Relaxed structures from a DFT study of C on Al's site next to a vacancy of Al in Al2O3 (R-3c)

They can include metastable forms, forms that only their symmetry keeps from distorting, and reference structures, such as a clean host or a free molecule. Many lattices were held, and may come from another functional. Learned potentials proposed many of the starting structures, and made any amorphous part.

A supercell with the defect (74 Al, 1 C and 114 O atoms, charge -1, net moment 1 μB), relaxed in HSE06:
189
Lattice="4.7596 10.9917 -4.3321 7.1393 -9.6178 -4.3321 -11.8989 -1.374 -4.3321" pbc="T T T"
Al 0.005 0.01 -11.051
Al 0.004 -2.747 -10.585
Al -2.483 1.275 -10.584
Al 2.392 1.363 -10.602
O -3.101 -5.394 -9.75
O -3.104 -2.857 -9.772
O -0.717 1.256 -9.762
O 4.045 1.265 -9.803
O -3.115 2.85 -9.776
O 1.658 2.859 -9.765
O -0.92 4.105 -9.757
O -3.11 5.373 -9.751
O -0.918 -4.125 -9.749
O 1.658 -2.871 -9.744
O -0.696 -1.279 -9.741
O 4.036 -1.283 -9.727
O 1.482 -0.006 -9.749
O -3.209 -0.011 -9.636
O 6.217 -0.002 -9.622
O 8.793 1.261 -9.622
Al -4.766 -5.488 -8.923
Al 0.012 -5.469 -8.9
Al -2.364 -1.37 -8.876
Al 2.376 -1.392 -8.896
Al 7.163 -1.43 -8.897
Al -4.768 2.748 -8.916
Al -0.002 2.727 -8.926
Al 4.705 2.753 -8.898
Al -2.387 6.854 -8.918
Al -4.752 -0.01 -8.631
Al 7.143 1.371 -8.597
Al -4.742 -8.242 -8.429
Al -2.39 -4.113 -8.426
Al 2.396 -4.146 -8.41
Al 4.748 -0.05 -8.368
Al 0.015 -0.001 -8.428
Al 9.568 0.004 -8.372
Al -2.369 4.108 -8.439
Al 2.369 4.132 -8.424
Al -4.739 8.255 -8.418
O 7.865 -0.119 -7.686
O 5.488 1.488 -7.688
O 8.07 2.742 -7.686
O -3.808 -9.62 -7.587
O -6.399 -8.354 -7.611
O -1.623 -8.352 -7.584
O -4.02 -6.76 -7.593
O 0.742 -6.807 -7.554
O -6.218 -5.522 -7.595
O -1.448 -5.503 -7.587
O 3.277 -5.55 -7.571
O 5.479 -4.264 -7.585
O -4.039 -4.231 -7.585
O 0.732 -4.249 -7.571
O -6.459 -2.684 -7.574
O -1.644 -2.658 -7.577
O 3.117 -2.657 -7.577
O 7.874 -2.653 -7.607
O -3.814 -1.377 -7.583
O 0.939 -1.386 -7.58
O 5.678 -1.402 -7.552
O 10.453 -1.382 -7.58
O -6.411 -0.121 -7.565
O -1.579 -0.136 -7.573
O 3.106 -0.119 -7.58
O -4.039 1.517 -7.571
O 0.753 1.491 -7.596
O 10.275 1.485 -7.554
O -1.457 2.734 -7.587
O -6.226 2.804 -7.567
O 3.296 2.75 -7.607
O -4.017 4.041 -7.589
O 0.723 4.018 -7.593
O 5.474 4.025 -7.552
O -6.407 5.618 -7.579
O -1.657 5.602 -7.579
O 3.092 5.629 -7.584
O -3.827 6.875 -7.572
O 0.896 6.913 -7.596
O -6.393 8.14 -7.577
O -3.971 9.735 -7.578
O -1.631 8.149 -7.543
Al -7.13 1.365 -6.851
Al -4.791 -2.701 -6.78
Al -2.385 1.315 -6.783
Al 0.002 5.51 -6.755
Al -7.131 -6.901 -6.743
Al -2.381 -6.868 -6.737
Al 4.776 -2.763 -6.716
Al -0.012 -2.739 -6.73
Al 9.496 -2.741 -6.735
Al 2.403 1.389 -6.741
Al -4.76 5.512 -6.734
Al 4.743 5.49 -6.721
Al 2.343 -6.904 -6.636
Al -2.332 9.586 -6.636
Al -4.766 -5.499 -6.272
Al 4.749 -5.513 -6.275
Al 2.381 -1.386 -6.252
Al -9.524 2.749 -6.284
Al 0.01 2.748 -6.274
Al 4.895 2.692 -6.255
Al -4.688 2.799 -6.324
Al -2.376 6.85 -6.257
Al 2.376 6.891 -6.278
Al 7.137 6.873 -6.255
Al -0.015 -5.483 -6.246
Al -7.1 -1.376 -6.239
Al -2.417 -1.343 -6.237
Al 7.117 -1.236 -6.247
O 3.835 -6.886 -5.464
O -5.538 -1.62 -5.456
O -2.971 0.154 -5.461
O -5.784 1.559 -5.464
O 1.646 8.366 -5.462
O 6.436 -8.133 -5.418
O -0.929 -6.858 -5.417
O -3.111 -5.605 -5.422
O 1.634 -5.608 -5.397
O 6.416 -5.619 -5.438
O -5.504 -4.078 -5.407
O -0.743 -4.009 -5.405
O 4.023 -4.034 -5.417
O -8.077 -2.758 -5.406
O 1.451 -2.757 -5.415
O 6.217 -2.759 -5.428
O -3.309 -2.734 -5.391
O -10.235 -1.48 -5.408
O -0.716 -1.496 -5.405
O 4.006 -1.511 -5.408
O -7.835 0.124 -5.383
O 1.663 0.108 -5.417
O -10.418 1.376 -5.42
O -0.851 1.395 -5.409
O 3.85 1.365 -5.435
O -7.832 2.646 -5.409
O -3.111 2.638 -5.398
O 1.666 2.64 -5.427
O -5.477 4.236 -5.411
O -0.723 4.229 -5.42
O 4.033 4.237 -5.422
O -3.297 5.482 -5.405
O 1.458 5.502 -5.437
O 6.215 5.523 -5.41
O -0.733 6.741 -5.415
O 4.022 6.772 -5.414
O 6.413 8.359 -5.413
O 3.853 9.629 -5.396
O 1.653 -8.136 -5.291
O 6.357 0.037 -5.306
O 6.374 2.708 -5.309
Al 4.8 -8.204 -4.567
Al -2.407 -4.102 -4.574
Al 2.372 -4.112 -4.567
Al -9.502 -0.002 -4.577
Al 0.016 -0.006 -4.587
Al -2.372 4.096 -4.571
Al 2.392 4.127 -4.606
Al 4.777 8.245 -4.568
Al 4.761 -0.024 -4.549
Al -4.827 -2.733 -4.212
Al -2.351 1.311 -4.213
Al 4.76 -2.765 -4.095
Al -0.021 -2.74 -4.082
Al -7.163 1.394 -4.128
Al 2.388 1.367 -4.108
Al -0.001 5.479 -4.099
Al 4.755 5.506 -4.099
Al 2.352 -6.838 -4.038
O -6.051 0 -3.271
C -4.758 0.001 -3.275
O -4.126 1.122 -3.266
O -1.673 2.812 -3.266
O 3.108 2.862 -3.259
O 0.922 4.109 -3.263
O 3.108 -5.38 -3.249
O 0.906 -4.119 -3.246
O 3.099 -2.871 -3.248
O -1.68 -2.812 -3.238
O 0.73 -1.259 -3.241
O -4.117 -1.108 -3.245
O -1.482 0.006 -3.215
O 3.293 0.009 -3.239
O 0.739 1.256 -3.248
O 3.102 5.385 -3.249
Al 2.395 -1.373 -2.403
Al -0.011 2.737 -2.424
Al -2.383 -1.32 -2.308
Al 0.02 0.002 -1.929
